Relaxed crystal structures

RbCrH2O (Ama2), relaxed in r2SCAN:
{"group": "Ama2", "cell": {"a": 4.832, "b": 10.158, "c": 6.135}, "sites": [["Rb", "4b", 0.25, 0.6584, 0.02], ["Cr", "4a", 0, 0, 0.0505], ["O", "4b", 0.25, 0.9208, 0.2477], ["H", "4b", 0.25, 0.1306, 1.0357], ["H", "4b", 0.25, 0.9403, 0.8489]]}

Rb3Cr2H9 (R3m), relaxed in r2SCAN:
{"group": "R3m", "cell": {"a": 5.973, "c": 21.839}, "sites": [["Rb", "3a", 0, 0, 0.003], ["Rb", "3a", 0, 0, 0.2431], ["Rb", "3a", 0, 0, 0.7919], ["Cr", "3a", 0, 0, 0.4083], ["Cr", "3a", 0, 0, 0.5208], ["H", "9b", 0.133, 0.867, 0.364], ["H", "9b", 0.871, 0.129, 0.4646], ["H", "9b", 0.1392, 0.8608, 0.5621]]}

RbCr2H6F (Cmc21), relaxed in r2SCAN:
{"group": "Cmc2_1", "cell": {"a": 7.892, "b": 7.899, "c": 9.072}, "sites": [["Rb", "4a", 0, 0.5569, 0.25], ["Cr", "4a", 0, 0.1058, 0.1214], ["Cr", "4a", 0, 0.091, 0.3899], ["H", "8b", 0.1474, 0.0094, 0.0052], ["H", "8b", 0.1411, 0.1779, 0.2607], ["H", "4a", 0, 0.9355, 0.2437], ["H", "4a", 0, 0.2691, 0.4817], ["F", "4a", 0, 0.3153, 0.0264]]}

RbCrH2O (R-3m), relaxed in r2SCAN:
{"group": "R-3m", "cell": {"a": 5.829, "c": 20.3}, "sites": [["Rb", "3a", 0, 0, 0], ["Rb", "6c", 0, 0, 0.2189], ["Cr", "3b", 0, 0, 0.5], ["Cr", "6c", 0, 0, 0.3752], ["O", "9e", 0.5, 0, 0], ["H", "18h", 0.1311, 0.8689, 0.555]]}

RbCrH4 (R3m), relaxed in r2SCAN:
{"group": "R3m", "cell": {"a": 6.029, "c": 29.294}, "sites": [["Rb", "3a", 0, 0, 0.214], ["Rb", "3a", 0, 0, 0.6392], ["Rb", "3a", 0, 0, 0.7996], ["Cr", "3a", 0, 0, 0.0108], ["Cr", "3a", 0, 0, 0.0939], ["Cr", "3a", 0, 0, 0.9275], ["H", "9b", 0.1295, 0.8705, 0.1268], ["H", "9b", 0.8742, 0.1258, 0.049], ["H", "9b", 0.1262, 0.8738, 0.9704], ["H", "9b", 0.8658, 0.1342, 0.896]]}

RbCrH2O (Ama2), relaxed in HSE06:
{"group": "Ama2", "cell": {"a": 4.888, "b": 10.218, "c": 6.192}, "sites": [["Rb", "4b", 0.25, 0.6578, 0.02], ["Cr", "4a", 0, 0, 0.0554], ["O", "4b", 0.25, 0.9215, 0.2481], ["H", "4b", 0.25, 0.1292, 0.0404], ["H", "4b", 0.25, 0.9414, 0.8548]]}

RbCrH2O (C2), relaxed in r2SCAN:
{"group": "C2", "cell": {"a": 9.853, "b": 6.239, "c": 9.948, "beta": 113.16}, "sites": [["Rb", "4c", 0.3882, 0, 0.1299], ["Rb", "4c", 0.7906, 0.0251, 0.3657], ["Cr", "2a", 0, -0.0075, 0], ["Cr", "4c", 0.1079, -0.0082, 0.2737], ["Cr", "2b", 0, 0.6126, 0.5], ["O", "4c", 0.3121, -0.0008, 0.3796], ["O", "4c", 0.048, 0.7823, 0.3729], ["H", "4c", 0.0614, 0.2024, 0.3463], ["H", "4c", 0.9126, -0.0102, 0.1203], ["H", "4c", 0.1179, 0.1741, 0.1253], ["H", "4c", 0.1139, 0.8015, 0.1155]]}

RbCrH4 (P4/mmm), relaxed in r2SCAN:
{"group": "P4/mmm", "cell": {"a": 3.535, "c": 6.024}, "sites": [["Rb", "1d", 0.5, 0.5, 0.5], ["Cr", "1a", 0, 0, 0], ["H", "2f", 0, 0.5, 0], ["H", "2g", 0, 0, 0.2821]]}

RbCrH4 (P-62m), relaxed in r2SCAN:
{"group": "P-62m", "cell": {"a": 8.92, "c": 3.525}, "sites": [["Rb", "3g", 0.5712, 0, 0.5], ["Cr", "3f", 0.2098, 0, 0], ["H", "3f", 0.8237, 0, 0], ["H", "3g", 0.2177, 0, 0.5], ["H", "6j", 0.4214, 0.154, 0]]}
